Relaxed structures: P42/mnm MgF2(110) on P42/mnm ZnF2(100)

3 cells of MgF2(110) on 4 of ZnF2(100), with [1-10] along [001]; the film is strained by +3.1% and −3.4% in the plane and −0.5% along its normal. The learned potential PET-MAD placed the film on the substrate, for up to three pairs of terminations. DFT then relaxed up to 6 Å on each side of the interface, with the rest of the substrate held and the rest of the film rigid, and the same atoms of each slab alone.

The interface (136 F, 36 Mg and 32 Zn atoms), relaxed in r2SCAN+rVV10:
204
Lattice="6.264 0 0 0 9.3659 0 0 0 51.2" pbc="T T F"
F 3.129 1.724 6.542
F 6.261 1.724 6.542
F 3.129 6.408 6.542
F 6.261 6.408 6.542
Zn 1.564 2.306 7.516
Zn 4.696 2.306 7.516
Zn 1.564 6.989 7.516
Zn 4.696 6.989 7.516
F 3.131 3.37 8.392
F 6.263 3.37 8.392
F 3.131 8.053 8.392
F 6.263 8.053 8.392
F 1.568 0.973 9.006
F 4.699 0.973 9.006
F 1.568 5.656 9.006
F 4.699 5.656 9.006
Zn 0.001 0.006 9.891
Zn 3.133 0.006 9.891
Zn 0.001 4.689 9.891
Zn 3.133 4.689 9.891
F 1.568 3.748 10.794
F 4.7 3.748 10.794
F 1.568 8.43 10.794
F 4.7 8.43 10.794
F 0 1.41 11.329
F 3.132 1.41 11.329
F 0 6.093 11.329
F 3.132 6.093 11.329
Zn 1.566 2.341 12.235
Zn 4.698 2.341 12.235
Zn 1.566 7.024 12.235
Zn 4.698 7.024 12.235
F 0 3.265 13.159
F 3.132 3.265 13.159
F 0 7.948 13.159
F 3.132 7.948 13.159
F 1.566 0.923 13.653
F 4.698 0.923 13.653
F 1.566 5.606 13.653
F 4.698 5.606 13.653
Zn 0 0 14.577
Zn 3.132 0 14.577
Zn 0 4.683 14.577
Zn 3.132 4.683 14.577
F 1.566 3.76 15.5
F 4.698 3.76 15.5
F 1.566 8.443 15.5
F 4.698 8.443 15.5
F 0 1.418 15.995
F 3.132 1.418 15.995
F 0 6.101 15.995
F 3.132 6.101 15.995
Zn 1.566 2.341 16.918
Zn 4.698 2.341 16.918
Zn 1.566 7.024 16.918
Zn 4.698 7.024 16.918
F 0 3.265 17.841
F 3.132 3.265 17.841
F 0 7.948 17.841
F 3.132 7.948 17.841
F 1.566 0.923 18.336
F 4.698 0.923 18.336
F 1.566 5.606 18.336
F 4.698 5.606 18.336
Zn 0 0 19.26
Zn 3.132 0 19.26
Zn 0 4.683 19.26
Zn 3.132 4.683 19.26
F 4.689 3.718 20.107
F 4.681 8.393 20.11
F 1.578 3.716 20.153
F 1.58 8.421 20.162
F 3.123 1.395 20.698
F 3.09 6.082 20.725
F 0.004 1.331 20.758
F 0.041 6.023 20.763
Zn 4.673 6.989 21.549
Zn 4.682 2.291 21.55
Zn 1.604 2.398 21.645
Zn 1.606 7.128 21.674
F 6.195 3.35 22.332
F 6.188 8.032 22.311
F 3.247 3.404 22.437
F 3.23 8.041 22.566
F 1.602 1.079 23.067
F 4.668 5.663 23.084
F 4.626 1.078 23.221
F 1.626 5.817 23.194
Zn 6.256 0.08 23.684
Zn 0.11 4.686 23.748
Zn 3.161 4.656 23.994
Zn 3.116 9.25 24.272
F 1.539 3.522 24.409
F 1.364 8.422 24.496
F 5.005 8.71 25.056
F 5.146 4.472 25.2
F 2.746 1.385 25.774
F 2.73 4.94 25.91
F 2.942 7.939 26.141
F 0.49 6.391 26.798
F 0.505 3.176 26.941
Mg 2.429 3.18 26.92
F 0.5 0.153 26.95
Mg 5.419 7.967 27.002
Mg 5.533 4.772 27.128
Mg 2.426 6.387 27.201
Mg 2.434 0.088 27.258
Mg 5.589 1.672 27.348
F 4.324 3.145 27.264
F 4.376 6.319 27.387
F 4.356 0.207 27.524
F 2.279 1.718 28.374
F 2.292 4.757 28.368
F 2.255 7.902 28.499
F 5.676 4.757 29.101
F 5.665 7.918 29.076
F 5.715 1.704 29.221
F 3.669 0.12 30.338
F 3.683 3.233 30.331
F 3.674 6.349 30.333
Mg 5.586 6.359 30.346
F 1.227 0.119 30.45
Mg 5.584 0.092 30.402
Mg 2.431 1.687 30.378
Mg 2.438 4.785 30.361
F 1.222 6.34 30.449
Mg 2.43 7.913 30.428
F 1.233 3.243 30.472
Mg 5.594 3.252 30.452
F 5.566 1.675 31.672
F 5.566 4.796 31.672
F 5.566 7.918 31.672
F 2.435 1.675 32.365
F 2.435 4.797 32.365
F 2.435 7.919 32.365
F 0.528 0.111 33.63
Mg 2.435 0.114 33.631
F 4.341 0.118 33.632
Mg 5.567 1.676 33.631
F 0.528 3.233 33.63
Mg 2.435 3.236 33.631
F 4.341 3.24 33.632
Mg 5.567 4.798 33.631
F 0.528 6.355 33.63
Mg 2.435 6.358 33.631
F 4.341 6.362 33.632
Mg 5.567 7.92 33.631
F 2.434 1.675 34.897
F 2.434 4.796 34.897
F 2.434 7.918 34.897
F 5.567 1.675 35.59
F 5.567 4.797 35.59
F 5.567 7.919 35.59
F 1.209 0.118 36.857
F 3.66 0.111 36.855
Mg 5.567 0.114 36.856
Mg 2.435 1.676 36.856
F 1.209 3.24 36.857
F 3.66 3.233 36.855
Mg 5.567 3.236 36.856
Mg 2.435 4.798 36.856
F 1.209 6.362 36.857
F 3.66 6.355 36.855
Mg 5.567 6.358 36.856
Mg 2.435 7.92 36.856
F 5.566 1.675 38.122
F 5.566 4.796 38.122
F 5.566 7.918 38.122
F 2.435 1.675 38.815
F 2.435 4.797 38.815
F 2.435 7.919 38.815
Mg 2.434 0.114 40.042
Mg 2.434 3.236 40.042
Mg 2.434 6.358 40.042
F 0.532 0.113 40.093
F 4.335 0.113 40.09
Mg 5.566 1.675 40.133
F 0.532 3.235 40.093
F 4.335 3.235 40.09
Mg 5.566 4.797 40.133
F 0.532 6.357 40.093
F 4.335 6.357 40.09
Mg 5.566 7.918 40.133
F 2.439 1.675 41.328
F 2.439 4.796 41.328
F 2.439 7.918 41.328
F 5.562 1.676 42.099
F 5.562 4.798 42.099
F 5.562 7.92 42.099
Mg 2.434 1.677 43.227
Mg 2.434 4.799 43.227
Mg 2.434 7.921 43.227
F 1.252 0.115 43.432
F 1.252 3.237 43.432
F 1.252 6.359 43.432
F 3.618 0.116 43.453
Mg 5.568 0.118 43.514
F 3.618 3.237 43.453
Mg 5.568 3.24 43.514
F 3.618 6.359 43.453
Mg 5.568 6.362 43.514
F 5.578 1.678 44.637
F 5.578 4.8 44.637
F 5.578 7.922 44.637

The strained slab of P42/mnm MgF2(110) alone (72 F and 36 Mg atoms), relaxed in r2SCAN+rVV10:
108
Lattice="6.264 0 0 0 9.3659 0 0 0 32" pbc="T T F"
F 2.546 1.686 6.61
F 2.546 4.808 6.609
F 2.543 7.93 6.609
F 0.47 0.125 7.673
Mg 2.431 0.125 7.712
F 0.469 3.247 7.673
Mg 2.431 3.247 7.712
F 0.47 6.368 7.673
Mg 2.431 6.369 7.712
F 4.371 0.124 7.933
F 4.37 3.247 7.933
F 4.371 6.369 7.933
Mg 5.562 1.686 8.001
Mg 5.562 4.808 8.001
Mg 5.564 7.929 8.001
F 2.336 1.685 9.136
F 2.336 4.808 9.136
F 2.335 7.93 9.136
F 5.621 1.685 9.906
F 5.621 4.807 9.906
F 5.621 7.929 9.906
F 3.665 0.124 11.104
Mg 2.425 1.685 11.101
F 3.665 3.246 11.105
Mg 2.425 4.807 11.101
F 3.665 6.368 11.104
Mg 2.424 7.929 11.101
F 1.208 0.124 11.181
Mg 5.57 0.124 11.19
F 1.208 3.246 11.181
Mg 5.57 3.246 11.189
F 1.208 6.368 11.181
Mg 5.57 6.368 11.19
F 5.556 1.685 12.421
F 5.556 4.807 12.421
F 5.556 7.929 12.421
F 2.425 1.685 13.114
F 2.425 4.807 13.114
F 2.425 7.929 13.114
F 0.519 0.121 14.379
Mg 2.425 0.124 14.38
F 4.331 0.128 14.382
Mg 5.557 1.686 14.38
F 0.519 3.243 14.379
Mg 2.425 3.246 14.38
F 4.331 3.25 14.382
Mg 5.557 4.808 14.38
F 0.519 6.365 14.379
Mg 2.425 6.368 14.38
F 4.331 6.372 14.382
Mg 5.557 7.93 14.38
F 2.424 1.685 15.646
F 2.424 4.807 15.646
F 2.424 7.929 15.646
F 5.557 1.685 16.339
F 5.557 4.807 16.339
F 5.557 7.929 16.339
F 1.199 0.128 17.607
F 3.651 0.121 17.604
Mg 5.557 0.124 17.605
Mg 2.425 1.686 17.605
F 1.199 3.25 17.607
F 3.651 3.243 17.604
Mg 5.557 3.246 17.605
Mg 2.425 4.808 17.605
F 1.199 6.372 17.607
F 3.651 6.365 17.604
Mg 5.557 6.368 17.605
Mg 2.425 7.93 17.605
F 5.556 1.685 18.872
F 5.556 4.807 18.872
F 5.556 7.929 18.872
F 2.425 1.685 19.564
F 2.425 4.807 19.564
F 2.425 7.929 19.564
F 0.523 0.124 20.842
Mg 2.425 0.124 20.792
F 4.326 0.124 20.84
F 0.523 3.246 20.842
Mg 2.425 3.246 20.792
F 4.326 3.246 20.84
F 0.523 6.368 20.842
Mg 2.425 6.368 20.792
F 4.326 6.368 20.84
Mg 5.556 1.685 20.883
Mg 5.556 4.807 20.883
Mg 5.556 7.929 20.883
F 2.43 1.685 22.077
F 2.43 4.807 22.077
F 2.43 7.929 22.077
F 5.553 1.686 22.848
F 5.553 4.808 22.848
F 5.553 7.93 22.848
Mg 2.425 1.687 23.976
Mg 2.425 4.809 23.976
Mg 2.425 7.931 23.976
F 1.243 0.125 24.182
F 3.608 0.126 24.202
F 1.243 3.247 24.182
F 3.608 3.248 24.202
F 1.243 6.369 24.182
F 3.608 6.37 24.202
Mg 5.558 0.128 24.264
Mg 5.558 3.25 24.264
Mg 5.558 6.372 24.264
F 5.569 1.688 25.386
F 5.569 4.81 25.386
F 5.569 7.932 25.386
